Relaxed crystal structures

Y2CF2 (P-3m1), relaxed in r2SCAN:
{"group": "P-3m1", "cell": {"a": 3.665, "c": 6.322}, "sites": [["Y", "2d", "1/3", "2/3", 0.2141], ["F", "2d", "1/3", "2/3", 0.6127], ["C", "1a", 0, 0, 0]]}

LuYO2S (P3m1), relaxed in r2SCAN:
{"group": "P3m1", "cell": {"a": 3.747, "c": 6.537}, "sites": [["Y", "1b", "1/3", "2/3", 0.286], ["Lu", "1c", "2/3", "1/3", 0.72], ["O", "1b", "1/3", "2/3", 0.6369], ["O", "1c", "2/3", "1/3", 0.3785], ["S", "1a", 0, 0, -0.0005]]}

YZrONS (P-3m1), relaxed in r2SCAN:
{"group": "P-3m1", "cell": {"a": 3.7, "c": 13.043}, "sites": [["Y", "2d", "1/3", "2/3", 0.8875], ["O", "2d", "1/3", "2/3", 0.066], ["S", "2c", 0, 0, 0.2581], ["Zr", "2d", "1/3", "2/3", 0.4017], ["N", "2d", "1/3", "2/3", 0.5654]]}

YZrONS (P3m1), relaxed in r2SCAN:
{"group": "P3m1", "cell": {"a": 3.679, "c": 6.573}, "sites": [["Y", "1b", "1/3", "2/3", 0.29], ["Zr", "1c", "2/3", "1/3", 0.7144], ["N", "1b", "1/3", "2/3", 0.6479], ["O", "1c", "2/3", "1/3", 0.3834], ["S", "1a", 0, 0, 0.0014]]}

YScO2Se (P3m1), relaxed in r2SCAN:
{"group": "P3m1", "cell": {"a": 3.719, "c": 6.611}, "sites": [["Y", "1b", "1/3", "2/3", 0.307], ["Sc", "1c", "2/3", "1/3", 0.7198], ["O", "1b", "1/3", "2/3", 0.6509], ["O", "1c", "2/3", "1/3", 0.4018], ["Se", "1a", 0, 0, 0.0039]]}
